Relaxed crystal structures

Ho2PdTl2In6 (P4/mmm), relaxed in r2SCAN:
{"group": "P4/mmm", "cell": {"a": 4.683, "c": 12.025}, "sites": [["Ho", "2g", 0, 0, 0.3092], ["Pd", "1a", 0, 0, 0], ["Tl", "2e", 0, 0.5, 0.5], ["In", "2h", 0.5, 0.5, 0.3027], ["In", "4i", 0, 0.5, 0.1256]]}

TbPdIn (P-62m), relaxed in r2SCAN:
{"group": "P-62m", "cell": {"a": 7.699, "c": 3.822}, "sites": [["Tb", "3f", 0.4084, 0, 0], ["Pd", "1a", 0, 0, 0], ["Pd", "2d", "1/3", "2/3", 0.5], ["In", "3g", 0.7412, 0, 0.5]]}

Zr5CuIn3 (P63/mcm), relaxed in PBEsol:
{"group": "P6_3/mcm", "cell": {"a": 8.62, "c": 5.805}, "sites": [["Zr", "4d", "1/3", "2/3", 0], ["Zr", "6g", 0.2654, 0, 0.25], ["Cu", "2b", 0, 0, 0], ["In", "6g", 0.618, 0, 0.25]]}

Y5Pd2In4 (Pbam), relaxed in r2SCAN:
{"group": "Pbam", "cell": {"a": 8.056, "b": 18.2, "c": 3.661}, "sites": [["Y", "2a", 0, 0, 0], ["Y", "4g", 0.1171, 0.4172, 0], ["Y", "4g", 0.2413, 0.2193, 0], ["Pd", "4h", 0.0251, 0.3043, 0.5], ["In", "4h", 0.0786, 0.8496, 0.5], ["In", "4h", 0.2094, 0.5687, 0.5]]}

DyPt4In4 (P63/mmc), relaxed in r2SCAN:
{"group": "P6_3/mmc", "cell": {"a": 4.565, "c": 20.052}, "sites": [["Dy", "2c", "1/3", "2/3", 0.25], ["Pt", "4f", "1/3", "2/3", 0.0947], ["Pt", "4f", "1/3", "2/3", 0.6803], ["In", "4e", 0, 0, 0.1415], ["In", "4f", "1/3", "2/3", 0.5417]]}

PrRhIn (P-62m), relaxed in r2SCAN:
{"group": "P-62m", "cell": {"a": 7.619, "c": 4.068}, "sites": [["Pr", "3f", 0.412, 0, 0], ["Rh", "1a", 0, 0, 0], ["Rh", "2d", "1/3", "2/3", 0.5], ["In", "3g", 0.7515, 0, 0.5]]}

LaNi3In6 (Pmmn), relaxed in r2SCAN:
{"group": "Pmmn", "origin": 2, "cell": {"a": 4.384, "b": 7.569, "c": 12.118}, "sites": [["La", "2a", 0.25, 0.25, 0.1784], ["Ni", "2b", 0.25, 0.75, 0.0358], ["Ni", "4e", 0.25, 0.576, 0.4341], ["In", "2a", 0.25, 0.25, 0.4892], ["In", "2b", 0.25, 0.75, 0.2498], ["In", "4e", 0.25, 0.0519, 0.9173], ["In", "4e", 0.25, 0.5442, 0.6592]]}

Sm11Ni4In9 (Cmmm), relaxed in r2SCAN:
{"group": "Cmmm", "cell": {"a": 14.632, "b": 21.957, "c": 3.706}, "sites": [["Sm", "2a", 0, 0, 0], ["Sm", "4g", 0.3133, 0, 0], ["Sm", "4i", 0, 0.1621, 0], ["Sm", "4i", 0, 0.375, 0], ["Sm", "8p", 0.2472, 0.169, 0], ["Ni", "8q", 0.1533, 0.3982, 0.5], ["In", "2c", 0.5, 0, 0.5], ["In", "8q", 0.103, 0.265, 0.5], ["In", "8q", 0.1502, 0.0699, 0.5]]}

NdZnIn (P63/mmc), relaxed in r2SCAN:
{"group": "P6_3/mmc", "cell": {"a": 4.678, "c": 7.749}, "sites": [["Nd", "2a", 0, 0, 0], ["Zn", "2c", "1/3", "2/3", 0.25], ["In", "2d", "1/3", "2/3", 0.75]]}

LaPd3In6 (Pmmn), relaxed in r2SCAN:
{"group": "Pmmn", "origin": 2, "cell": {"a": 4.519, "b": 7.884, "c": 12.41}, "sites": [["La", "2a", 0.25, 0.25, 0.1766], ["Pd", "2b", 0.25, 0.75, 0.0313], ["Pd", "4e", 0.25, 0.5663, 0.4274], ["In", "2a", 0.25, 0.25, 0.4996], ["In", "2b", 0.25, 0.75, 0.2458], ["In", "4e", 0.25, 0.0523, 0.9138], ["In", "4e", 0.25, 0.5547, 0.6654]]}

Zr5In3 (P63/mcm), relaxed in r2SCAN:
{"group": "P6_3/mcm", "cell": {"a": 8.534, "c": 5.842}, "sites": [["Zr", "4d", "1/3", "2/3", 0], ["Zr", "6g", 0.2355, 0, 0.25], ["In", "6g", 0.6053, 0, 0.25]]}
